Relaxed structures from a DFT study of O at the coincidence interface of Cu(111) with N-terminated TiN(111)

They can include metastable forms and reference structures, such as a clean host or a free molecule. Learned potentials proposed many of the starting structures, and made any amorphous part.

A periodic cell (Cu83N36OTi27), relaxed in r2SCAN with the first 30 atoms held:
147
Lattice="7.5849 4.3791 0 -7.5849 4.3791 0 0 0 22.9093" pbc="T T T"
Ti -0.851 1.461 18.439
Ti -3.37 2.925 18.439
Ti 1.687 2.925 18.439
Ti -5.907 4.39 18.439
Ti -0.851 4.391 18.439
Ti 4.206 4.391 18.439
Ti -3.379 5.839 18.439
Ti 1.677 5.84 18.439
Ti -0.841 7.304 18.439
N -5.062 2.926 19.383
N -0.005 2.925 19.383
N 5.052 2.926 19.383
N -0.005 0.006 19.515
N -2.533 1.466 19.525
N 2.523 1.466 19.525
N -2.533 4.385 19.515
N 2.523 4.385 19.515
N -0.005 5.845 19.525
Cu -1.255 0.756 21.129
Cu -2.557 2.927 21.129
Cu 2.499 2.927 21.129
Cu -6.315 5.093 21.129
Cu -3.784 5.135 21.129
Cu -1.259 5.093 21.129
Cu 1.273 5.135 21.129
Cu 3.798 5.093 21.129
Cu -0.029 7.306 21.129
Cu -5.062 2.926 21.278
Cu -0.005 2.925 21.278
Cu 5.052 2.926 21.278
Cu -1.288 2.194 0.315
Cu 1.257 2.182 0.315
Cu 3.767 2.195 0.315
Cu -5.062 4.393 0.318
Cu -2.543 4.383 0.27
Cu -0.007 4.395 0.314
Cu 2.516 4.384 0.27
Cu 5.051 4.395 0.317
Cu 7.573 4.382 0.271
Cu -1.272 6.563 0.316
Cu 1.239 6.571 0.315
Cu 3.787 6.563 0.316
Cu -0.022 1.455 2.368
Cu 2.507 1.463 2.378
Cu -3.808 3.654 2.372
Cu -1.289 3.657 2.361
Cu 1.249 3.654 2.361
Cu 3.771 3.657 2.366
Cu 6.306 3.653 2.372
Cu -2.553 5.841 2.368
Cu -0.022 5.843 2.376
Cu 2.51 5.84 2.367
Cu 5.04 5.845 2.382
Cu 1.243 8.03 2.368
Cu 1.241 0.725 4.427
Cu -2.548 2.929 4.436
Cu -0.026 2.923 4.416
Cu 2.507 2.924 4.425
Cu 5.031 2.929 4.436
Cu -3.82 5.116 4.436
Cu -1.294 5.118 4.423
Cu 1.241 5.116 4.419
Cu 3.777 5.119 4.432
Cu 6.296 5.111 4.447
Cu -0.022 7.298 4.435
Cu 2.509 7.303 4.442
Cu -3.806 2.198 6.504
Cu -1.298 2.193 6.502
Cu 1.232 2.179 6.466
Cu 3.759 2.197 6.508
Cu -5.084 4.386 6.511
Cu -2.562 4.389 6.485
Cu -0.05 4.399 6.461
Cu 2.509 4.395 6.461
Cu 5.017 4.384 6.529
Cu 7.557 4.37 6.487
Cu -1.295 6.574 6.492
Cu 1.235 6.568 6.501
Cu 1.162 3.718 8.411
Cu -0.06 1.421 8.529
Cu 2.518 5.857 8.544
Cu -1.305 3.649 8.558
Cu 6.289 3.64 8.559
Cu -3.793 3.667 8.567
Cu 3.737 3.667 8.615
Cu -5.082 5.788 8.595
Cu -2.543 5.825 8.561
Cu 5.017 5.831 8.633
Cu -0.022 5.858 8.597
Cu 1.227 8.038 8.571
O 2.213 2.928 9.8
Cu -5.024 2.907 10.509
Cu 0.092 2.918 10.483
Cu -2.516 7.297 10.509
Cu 1.324 5.075 10.643
Cu -1.23 0.714 10.655
Cu -2.448 2.917 10.666
Cu -6.273 5.108 10.693
Cu -3.795 5.099 10.699
Cu -1.244 5.124 10.657
Cu 3.804 5.114 10.726
Cu 0.051 7.278 10.658
N -2.518 1.47 12.281
N -2.516 4.377 12.271
N 2.531 4.43 12.272
N 7.582 4.377 12.255
N -5.051 5.798 12.281
N -0.003 5.847 12.263
N -5.055 2.924 12.408
N 0.01 2.921 12.38
N 5.06 2.923 12.382
Ti 3.347 2.923 13.229
Ti 0.865 1.458 13.317
Ti -1.672 2.924 13.348
Ti 0.863 4.392 13.306
Ti 5.907 4.394 13.345
Ti -1.679 5.831 13.348
Ti 0.841 7.302 13.341
Ti -4.202 4.379 13.359
Ti 3.382 5.848 13.361
N 1.696 2.924 14.647
N -0.837 1.461 14.661
N -3.364 2.924 14.672
N -5.903 4.383 14.669
N -0.838 4.386 14.66
N 4.21 4.38 14.658
N -3.375 5.847 14.657
N 1.681 5.844 14.668
N -0.843 7.304 14.663
Ti -0.005 0.006 15.891
Ti -2.527 1.47 15.897
Ti 2.532 1.466 15.883
Ti -5.055 2.925 15.902
Ti -0.005 2.925 15.885
Ti 5.048 2.925 15.883
Ti -2.528 4.38 15.898
Ti 2.529 4.382 15.88
Ti -0.006 5.841 15.892
N 0.843 1.465 17.114
N -1.687 2.924 17.121
N 3.366 2.925 17.115
N -4.216 4.388 17.119
N 0.843 4.385 17.115
N 5.897 4.385 17.116
N -1.687 5.845 17.117
N 3.369 5.84 17.119
N 0.838 7.304 17.118

A slab (Cu84N36OTi27), relaxed in r2SCAN with the first 30 atoms held:
148
Lattice="7.5849 4.3791 0 -7.5849 4.3791 0 0 0 34.14" pbc="T T F"
Ti -0.851 1.46 12.562
Ti -3.37 2.925 12.562
Ti 1.687 2.925 12.562
Ti -5.908 4.39 12.562
Ti -0.851 4.39 12.562
Ti 4.206 4.39 12.562
Ti -3.38 5.839 12.562
Ti 1.677 5.839 12.562
Ti -0.842 7.304 12.562
N -5.062 2.925 13.506
N -0.005 2.925 13.506
N 5.052 2.925 13.506
N -0.005 0.006 13.638
N -2.534 1.465 13.649
N 2.523 1.465 13.649
N -2.534 4.385 13.638
N 2.523 4.385 13.638
N -0.005 5.844 13.649
Cu -1.256 0.756 15.253
Cu -2.558 2.927 15.253
Cu 2.499 2.927 15.253
Cu -6.316 5.093 15.253
Cu -3.784 5.134 15.253
Cu -1.259 5.093 15.253
Cu 1.273 5.135 15.253
Cu 3.798 5.093 15.253
Cu -0.029 7.306 15.253
Cu -5.062 2.925 15.401
Cu -0.005 2.925 15.401
Cu 5.052 2.925 15.401
N -0.005 0.006 6.501
N -2.534 1.466 6.501
N 2.523 1.466 6.501
N -5.062 2.925 6.501
N -0.005 2.925 6.501
N 5.051 2.925 6.501
N -2.534 4.385 6.501
N 2.523 4.385 6.501
N -0.005 5.845 6.501
Ti 0.837 1.466 7.309
Ti -1.691 2.925 7.308
Ti 3.366 2.925 7.309
Ti -4.219 4.385 7.309
Ti 0.837 4.385 7.309
Ti 5.894 4.385 7.308
Ti -1.691 5.845 7.309
Ti 3.366 5.845 7.309
Ti 0.837 7.304 7.308
N -0.849 1.465 8.845
N -3.376 2.925 8.846
N 1.681 2.925 8.845
N -5.905 4.385 8.845
N -0.848 4.385 8.845
N 4.208 4.385 8.845
N -3.377 5.844 8.846
N 1.68 5.844 8.845
N -0.847 7.304 8.845
Ti -0.005 0.005 9.99
Ti -2.533 1.465 9.992
Ti 2.523 1.465 9.991
Ti -5.061 2.924 9.993
Ti -0.005 2.925 9.993
Ti 5.051 2.925 9.993
Ti -2.533 4.384 9.991
Ti 2.524 4.384 9.991
Ti -0.005 5.844 9.991
N 0.838 1.465 11.236
N -1.691 2.924 11.236
N 3.366 2.924 11.236
N -4.219 4.384 11.236
N 0.837 4.384 11.236
N 5.894 4.384 11.236
N -1.69 5.844 11.236
N 3.366 5.844 11.236
N 0.838 7.304 11.236
Cu -0.006 0.006 17.31
Cu -2.534 4.385 17.307
Cu 2.522 4.385 17.307
Cu -1.284 2.197 17.353
Cu 1.264 2.184 17.354
Cu 3.774 2.197 17.353
Cu -5.055 4.397 17.354
Cu 0.001 4.396 17.351
Cu 5.057 4.397 17.353
Cu -1.264 6.563 17.354
Cu 1.245 6.575 17.354
Cu 3.792 6.564 17.352
Cu -2.535 1.468 19.424
Cu -0.008 1.463 19.408
Cu 2.522 1.468 19.423
Cu -6.329 3.659 19.408
Cu -3.794 3.658 19.406
Cu -1.272 3.66 19.407
Cu 1.262 3.659 19.406
Cu 3.783 3.659 19.407
Cu 6.318 3.658 19.408
Cu -2.537 5.842 19.407
Cu -0.006 5.846 19.424
Cu 2.522 5.843 19.407
Cu -1.266 0.739 21.478
Cu 1.258 0.738 21.478
Cu -5.057 2.928 21.473
Cu -2.53 2.931 21.478
Cu -0.003 2.932 21.473
Cu 2.522 2.93 21.477
Cu 5.05 2.927 21.473
Cu -3.797 5.116 21.478
Cu -1.271 5.12 21.479
Cu 1.263 5.119 21.478
Cu 3.789 5.115 21.479
Cu -0.004 7.311 21.477
Cu -0.004 0.01 23.549
Cu -3.789 2.194 23.544
Cu -1.265 2.197 23.54
Cu 1.257 2.196 23.541
Cu 3.78 2.195 23.544
Cu -5.065 4.388 23.541
Cu -2.533 4.389 23.542
Cu -0.005 4.399 23.544
Cu 2.524 4.388 23.541
Cu 5.057 4.388 23.54
Cu -1.267 6.583 23.54
Cu 1.259 6.583 23.54
Cu -2.514 1.462 25.624
Cu -0.003 1.464 25.62
Cu 2.509 1.461 25.622
Cu -6.329 3.664 25.62
Cu -3.802 3.663 25.584
Cu -1.267 3.654 25.584
Cu 1.261 3.654 25.584
Cu 3.795 3.663 25.583
Cu 6.325 3.664 25.62
Cu -2.526 5.853 25.583
Cu -0.002 5.87 25.624
Cu 2.52 5.853 25.584
Cu -5.028 2.911 27.616
Cu -2.541 2.946 27.626
Cu 2.534 2.947 27.623
Cu 5.022 2.912 27.613
Cu -0.004 2.968 27.616
Cu -3.777 5.12 27.623
Cu -1.276 5.104 27.624
Cu 1.27 5.104 27.626
Cu 3.771 5.12 27.624
Cu -1.336 0.782 27.735
Cu 1.33 0.78 27.733
Cu -0.002 7.229 27.735
O -0.004 0.011 28.796

A slab (Cu84N36OTi27), relaxed in r2SCAN with the first 30 atoms held:
148
Lattice="7.5849 4.3791 0 -7.5849 4.3791 0 0 0 34.14" pbc="T T F"
Ti -0.851 1.46 12.562
Ti -3.37 2.925 12.562
Ti 1.687 2.925 12.562
Ti -5.908 4.39 12.562
Ti -0.851 4.39 12.562
Ti 4.206 4.39 12.562
Ti -3.38 5.839 12.562
Ti 1.677 5.839 12.562
Ti -0.842 7.304 12.562
N -5.062 2.925 13.506
N -0.005 2.925 13.506
N 5.052 2.925 13.506
N -0.005 0.006 13.638
N -2.534 1.465 13.649
N 2.523 1.465 13.649
N -2.534 4.385 13.638
N 2.523 4.385 13.638
N -0.005 5.844 13.649
Cu -1.256 0.756 15.253
Cu -2.558 2.927 15.253
Cu 2.499 2.927 15.253
Cu -6.316 5.093 15.253
Cu -3.784 5.134 15.253
Cu -1.259 5.093 15.253
Cu 1.273 5.135 15.253
Cu 3.798 5.093 15.253
Cu -0.029 7.306 15.253
Cu -5.062 2.925 15.401
Cu -0.005 2.925 15.401
Cu 5.052 2.925 15.401
N -0.005 0.006 6.501
N -2.534 1.466 6.501
N 2.523 1.466 6.501
N -5.062 2.925 6.501
N -0.005 2.925 6.501
N 5.051 2.925 6.501
N -2.534 4.385 6.501
N 2.523 4.385 6.501
N -0.005 5.845 6.501
Ti 0.837 1.466 7.309
Ti -1.691 2.925 7.309
Ti 3.366 2.925 7.309
Ti -4.219 4.385 7.309
Ti 0.837 4.385 7.309
Ti 5.894 4.385 7.309
Ti -1.691 5.845 7.309
Ti 3.366 5.845 7.309
Ti 0.837 7.305 7.309
N -0.848 1.465 8.846
N -3.376 2.925 8.846
N 1.681 2.925 8.846
N -5.905 4.385 8.846
N -0.848 4.385 8.846
N 4.208 4.385 8.846
N -3.377 5.844 8.846
N 1.68 5.844 8.846
N -0.847 7.304 8.846
Ti -0.005 0.005 9.991
Ti -2.533 1.465 9.992
Ti 2.523 1.465 9.992
Ti -5.061 2.925 9.993
Ti -0.005 2.924 9.993
Ti 5.051 2.925 9.993
Ti -2.533 4.384 9.991
Ti 2.523 4.385 9.992
Ti -0.005 5.844 9.992
N 0.838 1.465 11.236
N -1.69 2.925 11.236
N 3.366 2.925 11.236
N -4.219 4.384 11.236
N 0.837 4.384 11.236
N 5.894 4.384 11.236
N -1.69 5.844 11.236
N 3.366 5.844 11.236
N 0.838 7.304 11.236
Cu -0.005 0.005 17.309
Cu -2.532 4.384 17.308
Cu 2.524 4.385 17.308
Cu -1.28 2.197 17.353
Cu 1.266 2.183 17.353
Cu 3.775 2.195 17.354
Cu -5.053 4.396 17.353
Cu 0.001 4.394 17.353
Cu 5.061 4.394 17.354
Cu -1.263 6.565 17.354
Cu 1.249 6.574 17.353
Cu 3.792 6.562 17.353
Cu -2.532 1.466 19.419
Cu -0.004 1.461 19.407
Cu 2.525 1.465 19.425
Cu -6.327 3.658 19.407
Cu -3.79 3.657 19.407
Cu -1.27 3.657 19.412
Cu 1.267 3.656 19.407
Cu 3.786 3.658 19.407
Cu 6.322 3.656 19.41
Cu -2.533 5.839 19.408
Cu -0.003 5.844 19.419
Cu 2.524 5.84 19.412
Cu -1.263 0.736 21.476
Cu 1.264 0.737 21.482
Cu -5.056 2.93 21.473
Cu -2.527 2.926 21.477
Cu 0.004 2.925 21.473
Cu 2.529 2.926 21.483
Cu 5.055 2.925 21.472
Cu -3.792 5.116 21.483
Cu -1.264 5.116 21.478
Cu 1.265 5.117 21.477
Cu 3.792 5.115 21.478
Cu 0 7.306 21.476
Cu -0.001 0.005 23.54
Cu -3.791 2.201 23.539
Cu -1.259 2.194 23.54
Cu -2.525 4.384 23.541
Cu 0.006 4.383 23.539
Cu 2.53 4.388 23.541
Cu 5.054 4.385 23.539
Cu -1.266 6.573 23.539
Cu 1.265 6.58 23.54
Cu 1.267 2.195 23.551
Cu 3.793 2.196 23.552
Cu -5.055 4.388 23.551
Cu -2.524 1.467 25.577
Cu 0.015 1.455 25.615
Cu 2.532 1.467 25.625
Cu -1.25 3.65 25.587
Cu -6.322 3.673 25.616
Cu -3.783 3.672 25.616
Cu 1.284 3.655 25.616
Cu 3.78 3.653 25.615
Cu 6.314 3.651 25.585
Cu -2.535 5.834 25.615
Cu 0.003 5.847 25.577
Cu 2.531 5.859 25.587
Cu -2.51 2.914 27.622
Cu -0.023 2.943 27.624
Cu 5.087 2.942 27.621
Cu -1.242 5.11 27.621
Cu 1.264 5.135 27.622
Cu 3.8 5.135 27.62
Cu 6.307 5.11 27.62
Cu -0.01 7.294 27.62
Cu 2.533 7.275 27.624
Cu 1.207 0.702 27.75
Cu 2.53 3.001 27.752
Cu -3.725 5.077 27.752
O 2.535 1.469 28.83

A slab (Cu84N36OTi27), relaxed in r2SCAN with the first 30 atoms held:
148
Lattice="7.5849 4.3791 0 -7.5849 4.3791 0 0 0 34.14" pbc="T T F"
Ti -0.851 1.46 12.562
Ti -3.37 2.925 12.562
Ti 1.687 2.925 12.562
Ti -5.908 4.39 12.562
Ti -0.851 4.39 12.562
Ti 4.206 4.39 12.562
Ti -3.38 5.839 12.562
Ti 1.677 5.839 12.562
Ti -0.842 7.304 12.562
N -5.062 2.925 13.506
N -0.005 2.925 13.506
N 5.052 2.925 13.506
N -0.005 0.006 13.638
N -2.534 1.465 13.649
N 2.523 1.465 13.649
N -2.534 4.385 13.638
N 2.523 4.385 13.638
N -0.005 5.844 13.649
Cu -1.256 0.756 15.253
Cu -2.558 2.927 15.253
Cu 2.499 2.927 15.253
Cu -6.316 5.093 15.253
Cu -3.784 5.134 15.253
Cu -1.259 5.093 15.253
Cu 1.273 5.135 15.253
Cu 3.798 5.093 15.253
Cu -0.029 7.306 15.253
Cu -5.062 2.925 15.401
Cu -0.005 2.925 15.401
Cu 5.052 2.925 15.401
O -3.289 4.385 5.379
N -2.423 4.385 6.328
N -0.01 0.006 6.505
N -2.512 1.496 6.514
N 2.505 1.514 6.505
N -0.004 2.929 6.522
N 2.532 4.386 6.517
N -0.004 5.842 6.522
N -2.512 7.275 6.514
N 2.505 7.257 6.505
Ti -4.23 4.385 7.2
Ti 0.838 1.466 7.329
Ti 3.367 2.929 7.334
Ti 0.849 4.385 7.336
Ti 5.902 4.385 7.309
Ti 3.367 5.842 7.334
Ti 0.838 7.305 7.329
Ti -1.658 2.877 7.386
Ti -1.658 5.893 7.386
N -0.855 1.465 8.835
N -3.373 2.934 8.825
N 1.683 2.928 8.85
N -5.902 4.386 8.826
N -0.858 4.386 8.833
N -3.375 5.835 8.825
N 1.681 5.841 8.85
N -0.853 7.304 8.835
N 4.213 4.386 8.852
Ti -0.003 0.005 9.986
Ti -2.534 1.464 10.003
Ti 2.534 1.462 9.981
Ti -5.051 2.926 9.983
Ti 0.002 2.926 10.015
Ti 5.051 2.925 10.004
Ti -2.535 4.384 9.982
Ti 2.526 4.384 9.999
Ti 0.002 5.842 10.015
N 0.842 1.462 11.235
N -1.689 2.925 11.236
N 3.365 2.922 11.238
N -4.219 4.384 11.232
N 0.839 4.384 11.242
N 5.896 4.384 11.239
N -1.689 5.844 11.237
N 3.365 5.846 11.238
N 0.842 7.307 11.234
Cu -0.004 0.004 17.307
Cu -2.533 4.383 17.307
Cu 2.524 4.383 17.307
Cu -1.281 2.194 17.353
Cu 1.266 2.183 17.353
Cu 3.776 2.194 17.353
Cu -5.054 4.394 17.353
Cu 0.003 4.394 17.353
Cu 5.06 4.394 17.353
Cu -1.263 6.562 17.353
Cu 1.247 6.574 17.353
Cu 3.794 6.562 17.353
Cu -2.533 1.463 19.422
Cu -0.006 1.458 19.407
Cu 2.524 1.463 19.421
Cu -6.328 3.655 19.407
Cu -3.792 3.654 19.407
Cu -1.272 3.655 19.407
Cu 1.265 3.654 19.407
Cu 3.785 3.655 19.407
Cu 6.321 3.654 19.407
Cu -2.534 5.837 19.407
Cu -0.004 5.842 19.422
Cu 2.523 5.837 19.407
Cu -1.266 0.732 21.478
Cu 1.261 0.732 21.478
Cu -5.058 2.922 21.469
Cu -2.53 2.923 21.478
Cu -0.002 2.923 21.469
Cu 2.526 2.923 21.478
Cu 5.055 2.922 21.469
Cu -3.794 5.112 21.478
Cu -1.267 5.111 21.478
Cu 1.263 5.112 21.478
Cu 3.789 5.111 21.478
Cu -0.002 7.302 21.478
Cu -0.002 0.002 23.542
Cu -3.795 2.192 23.54
Cu -1.266 2.192 23.54
Cu 1.261 2.192 23.54
Cu 3.791 2.192 23.54
Cu -5.059 4.381 23.54
Cu -2.531 4.381 23.542
Cu -0.002 4.381 23.541
Cu 2.526 4.381 23.542
Cu 5.054 4.381 23.54
Cu -1.267 6.571 23.54
Cu 1.263 6.571 23.54
Cu -2.527 1.463 25.599
Cu 0.001 1.463 25.6
Cu 2.529 1.463 25.599
Cu -6.32 3.652 25.6
Cu -3.792 3.652 25.6
Cu -1.263 3.652 25.6
Cu 1.265 3.652 25.6
Cu 3.793 3.652 25.6
Cu 6.321 3.652 25.6
Cu -2.528 5.842 25.6
Cu 0.001 5.842 25.599
Cu 2.529 5.842 25.6
Cu -1.265 0.731 27.641
Cu 1.263 0.731 27.641
Cu -5.057 2.921 27.641
Cu -2.529 2.921 27.641
Cu -0.001 2.921 27.641
Cu 2.528 2.921 27.641
Cu 5.056 2.921 27.641
Cu -3.793 5.111 27.641
Cu -1.265 5.11 27.641
Cu 1.263 5.111 27.641
Cu 3.792 5.11 27.641
Cu -0.001 7.3 27.641

A slab (Cu83N36OTi27), relaxed in r2SCAN with the first 30 atoms held:
147
Lattice="7.5849 4.3791 0 -7.5849 4.3791 0 0 0 34.14" pbc="T T F"
Ti -0.851 1.46 12.562
Ti -3.37 2.925 12.562
Ti 1.687 2.925 12.562
Ti -5.908 4.39 12.562
Ti -0.851 4.39 12.562
Ti 4.206 4.39 12.562
Ti -3.38 5.839 12.562
Ti 1.677 5.839 12.562
Ti -0.842 7.304 12.562
N -5.062 2.925 13.506
N -0.005 2.925 13.506
N 5.052 2.925 13.506
N -0.005 0.006 13.638
N -2.534 1.465 13.649
N 2.523 1.465 13.649
N -2.534 4.385 13.638
N 2.523 4.385 13.638
N -0.005 5.844 13.649
Cu -1.256 0.756 15.253
Cu -2.558 2.927 15.253
Cu 2.499 2.927 15.253
Cu -6.316 5.093 15.253
Cu -3.784 5.134 15.253
Cu -1.259 5.093 15.253
Cu 1.273 5.135 15.253
Cu 3.798 5.093 15.253
Cu -0.029 7.306 15.253
Cu -5.062 2.925 15.401
Cu -0.005 2.925 15.401
Cu 5.052 2.925 15.401
N -0.005 0.006 6.501
N -2.534 1.465 6.501
N 2.523 1.465 6.501
N -5.062 2.925 6.501
N -0.005 2.925 6.501
N 5.051 2.925 6.501
N -2.534 4.385 6.501
N 2.523 4.385 6.501
N -0.005 5.845 6.501
Ti 0.838 1.466 7.309
Ti -1.691 2.925 7.309
Ti 3.366 2.925 7.309
Ti -4.219 4.385 7.309
Ti 0.837 4.385 7.309
Ti 5.894 4.385 7.309
Ti -1.691 5.845 7.309
Ti 3.366 5.845 7.309
Ti 0.837 7.304 7.309
N -0.848 1.465 8.846
N -3.376 2.925 8.846
N 1.681 2.925 8.846
N -5.905 4.385 8.846
N -0.848 4.385 8.846
N 4.208 4.385 8.846
N -3.377 5.844 8.846
N 1.68 5.844 8.846
N -0.847 7.304 8.846
Ti -0.005 0.005 9.992
Ti -2.533 1.465 9.992
Ti 2.523 1.465 9.992
Ti -5.062 2.925 9.993
Ti -0.005 2.925 9.993
Ti 5.051 2.925 9.993
Ti -2.533 4.385 9.992
Ti 2.523 4.384 9.992
Ti -0.005 5.844 9.992
N 0.838 1.465 11.236
N -1.691 2.925 11.236
N 3.366 2.925 11.236
N -4.219 4.385 11.236
N 0.837 4.385 11.236
N 5.894 4.385 11.236
N -1.69 5.844 11.236
N 3.366 5.845 11.236
N 0.838 7.304 11.236
Cu -0.004 0.004 17.307
Cu -2.533 4.384 17.306
Cu 2.523 4.383 17.309
Cu -1.283 2.195 17.355
Cu 1.266 2.185 17.354
Cu 3.776 2.195 17.354
Cu -5.055 4.394 17.352
Cu 0.001 4.395 17.355
Cu 5.059 4.395 17.354
Cu -1.263 6.562 17.353
Cu 1.247 6.574 17.354
Cu 3.792 6.561 17.354
Cu -0.006 1.463 19.404
Cu 2.524 1.466 19.419
Cu -6.327 3.659 19.408
Cu -3.792 3.656 19.404
Cu -1.273 3.658 19.41
Cu 1.263 3.658 19.412
Cu 3.786 3.656 19.409
Cu 6.323 3.655 19.407
Cu -2.53 5.838 19.41
Cu -0.002 5.844 19.427
Cu 2.521 5.836 19.411
Cu 5.048 5.842 19.424
Cu -1.263 0.739 21.471
Cu 1.261 0.746 21.473
Cu -5.058 2.923 21.465
Cu -2.532 2.925 21.476
Cu -0.001 2.932 21.475
Cu 2.524 2.931 21.478
Cu 5.063 2.925 21.467
Cu -3.789 5.115 21.471
Cu -1.256 5.112 21.49
Cu 1.263 5.117 21.5
Cu 3.784 5.11 21.488
Cu 0.006 7.309 21.48
Cu 0 0.012 23.535
Cu -1.271 2.202 23.533
Cu 1.261 2.206 23.548
Cu 3.801 2.204 23.516
Cu -5.064 4.384 23.512
Cu -2.526 4.387 23.535
Cu 5.061 4.388 23.529
Cu -1.247 6.571 23.544
Cu 3.782 6.572 23.541
Cu 0.017 4.377 23.588
Cu 2.517 4.38 23.579
Cu 1.266 6.586 23.566
Cu -5.013 5.842 25.537
Cu -2.544 1.472 25.587
Cu -0.027 1.474 25.576
Cu -6.331 3.713 25.622
Cu -3.82 3.658 25.567
Cu -1.283 3.662 25.603
Cu 3.809 3.652 25.594
Cu 6.327 3.661 25.584
Cu 0.025 5.838 25.633
Cu 2.515 5.84 25.625
Cu -2.521 5.86 25.576
Cu 1.306 3.592 25.704
Cu 1.322 0.977 27.617
Cu -2.627 2.933 27.634
Cu 5.078 2.942 27.594
Cu -5.117 2.966 27.633
Cu -3.777 5.112 27.571
Cu 3.795 5.143 27.613
Cu 6.29 5.106 27.617
Cu -1.304 5.17 27.642
Cu 0.021 7.342 27.645
Cu -0.268 2.944 27.737
Cu 1.265 5.092 27.727
O 1.58 3.123 27.759

A slab (Cu84N36OTi27), relaxed in r2SCAN with the first 30 atoms held:
148
Lattice="7.5849 4.3791 0 -7.5849 4.3791 0 0 0 34.14" pbc="T T F"
Ti -0.851 1.46 12.562
Ti -3.37 2.925 12.562
Ti 1.687 2.925 12.562
Ti -5.908 4.39 12.562
Ti -0.851 4.39 12.562
Ti 4.206 4.39 12.562
Ti -3.38 5.839 12.562
Ti 1.677 5.839 12.562
Ti -0.842 7.304 12.562
N -5.062 2.925 13.506
N -0.005 2.925 13.506
N 5.052 2.925 13.506
N -0.005 0.006 13.638
N -2.534 1.465 13.649
N 2.523 1.465 13.649
N -2.534 4.385 13.638
N 2.523 4.385 13.638
N -0.005 5.844 13.649
Cu -1.256 0.756 15.253
Cu -2.558 2.927 15.253
Cu 2.499 2.927 15.253
Cu -6.316 5.093 15.253
Cu -3.784 5.134 15.253
Cu -1.259 5.093 15.253
Cu 1.273 5.135 15.253
Cu 3.798 5.093 15.253
Cu -0.029 7.306 15.253
Cu -5.062 2.925 15.401
Cu -0.005 2.925 15.401
Cu 5.052 2.925 15.401
O 6.826 4.386 5.378
N -7.477 4.385 6.327
N -2.551 1.514 6.504
N 2.526 1.462 6.522
N -5.059 2.929 6.522
N 0.017 2.896 6.514
N -2.524 4.385 6.517
N 2.519 4.385 6.505
N 0.017 5.875 6.514
N -2.551 7.257 6.505
Ti 5.885 4.385 7.198
Ti -1.689 2.929 7.334
Ti 3.367 2.925 7.329
Ti -4.206 4.385 7.336
Ti 0.846 4.385 7.309
Ti -1.689 5.842 7.334
Ti 3.367 5.845 7.329
Ti 0.872 1.514 7.386
Ti 0.872 7.257 7.386
N -0.846 1.456 8.825
N -3.373 2.928 8.85
N 1.675 2.925 8.835
N -5.914 4.385 8.833
N 4.211 4.385 8.826
N -3.375 5.841 8.85
N 1.674 5.844 8.835
N -0.844 7.313 8.825
N -0.843 4.386 8.852
Ti -0.007 0.005 9.982
Ti -2.523 1.462 9.98
Ti 2.53 1.463 10.014
Ti -5.055 2.926 10.015
Ti -0.005 2.925 10.004
Ti 5.062 2.926 9.983
Ti -2.53 4.384 9.999
Ti 2.526 4.384 9.987
Ti -0.006 5.843 10.003
N 0.839 1.465 11.237
N -1.691 2.922 11.238
N 3.37 2.928 11.234
N -4.218 4.384 11.242
N 0.84 4.384 11.239
N 5.894 4.384 11.232
N -1.691 5.846 11.238
N 3.37 5.841 11.235
N 0.839 7.304 11.236
Cu -0.008 0.009 17.307
Cu -2.536 4.388 17.308
Cu 2.521 4.388 17.308
Cu -1.284 2.199 17.353
Cu 1.262 2.188 17.354
Cu 3.772 2.199 17.353
Cu -5.057 4.399 17.353
Cu 0 4.399 17.353
Cu 5.056 4.399 17.353
Cu -1.266 6.567 17.354
Cu 1.244 6.579 17.353
Cu 3.79 6.567 17.354
Cu -2.539 1.472 19.422
Cu -0.012 1.468 19.408
Cu 2.517 1.472 19.423
Cu -6.335 3.665 19.407
Cu -3.799 3.663 19.408
Cu -1.278 3.665 19.407
Cu 1.258 3.663 19.408
Cu 3.778 3.665 19.408
Cu 6.315 3.663 19.408
Cu -2.541 5.847 19.408
Cu 2.516 5.847 19.408
Cu -0.011 5.851 19.423
Cu -1.275 0.746 21.48
Cu 1.251 0.746 21.48
Cu -5.068 2.936 21.471
Cu -2.54 2.937 21.479
Cu -0.012 2.936 21.471
Cu 2.516 2.937 21.479
Cu 5.045 2.936 21.471
Cu -3.804 5.125 21.48
Cu -1.277 5.125 21.48
Cu 1.253 5.125 21.48
Cu 3.779 5.125 21.48
Cu -0.012 7.316 21.479
Cu -0.015 0.019 23.544
Cu -3.808 2.209 23.542
Cu -1.278 2.209 23.542
Cu 1.249 2.209 23.542
Cu 3.779 2.209 23.542
Cu -5.071 4.398 23.542
Cu -2.543 4.398 23.544
Cu -0.014 4.398 23.542
Cu 2.514 4.398 23.544
Cu 5.042 4.398 23.542
Cu -1.279 6.588 23.542
Cu 1.25 6.588 23.542
Cu -2.542 1.482 25.601
Cu -0.014 1.482 25.602
Cu 2.515 1.482 25.602
Cu -6.334 3.672 25.602
Cu -3.806 3.672 25.602
Cu -1.278 3.672 25.602
Cu 1.25 3.672 25.602
Cu 3.779 3.672 25.603
Cu 6.307 3.672 25.602
Cu -2.542 5.861 25.602
Cu -0.013 5.862 25.602
Cu 2.515 5.861 25.602
Cu -1.281 0.753 27.643
Cu 1.248 0.753 27.643
Cu -5.073 2.942 27.643
Cu -2.545 2.942 27.643
Cu -0.016 2.942 27.643
Cu 2.512 2.942 27.643
Cu 5.04 2.942 27.643
Cu -3.809 5.132 27.643
Cu -1.281 5.132 27.643
Cu 1.248 5.132 27.643
Cu 3.776 5.132 27.643
Cu -0.016 7.321 27.643
